Relaxed structures from a DFT study of a free-standing 0.75 nm diameter [100] nanowire of Mo (Im-3m); 9 atoms per repeat

They can include metastable forms, forms that only their symmetry keeps from distorting, and reference structures, such as a clean host or a free molecule. Many lattices were held, and may come from another functional.

A wire (9 Mo atoms), relaxed in PBEsol:
9
Lattice="3.1541 0 0 0 17.3 0 0 -8.65 14.9822" pbc="T F F"
Mo 1.577 4.325 5.293
Mo 0 2.331 5.497
Mo 0 6.319 5.497
Mo 1.577 2.127 7.491
Mo 0 4.325 7.491
Mo 1.577 6.523 7.491
Mo 0 2.331 9.485
Mo 0 6.319 9.485
Mo 1.577 4.325 9.689

A wire (9 Mo atoms, spin-polarized), relaxed in r2SCAN:
9
Lattice="3.1541 0 0 0 17.3 0 0 -8.65 14.9822" pbc="T F F"
Mo 1.577 4.325 5.276
Mo 0 2.304 5.471
Mo 0 6.346 5.471
Mo 1.577 2.11 7.491
Mo 0 4.325 7.491
Mo 1.577 6.54 7.491
Mo 0 2.304 9.512
Mo 0 6.346 9.512
Mo 1.577 4.325 9.707
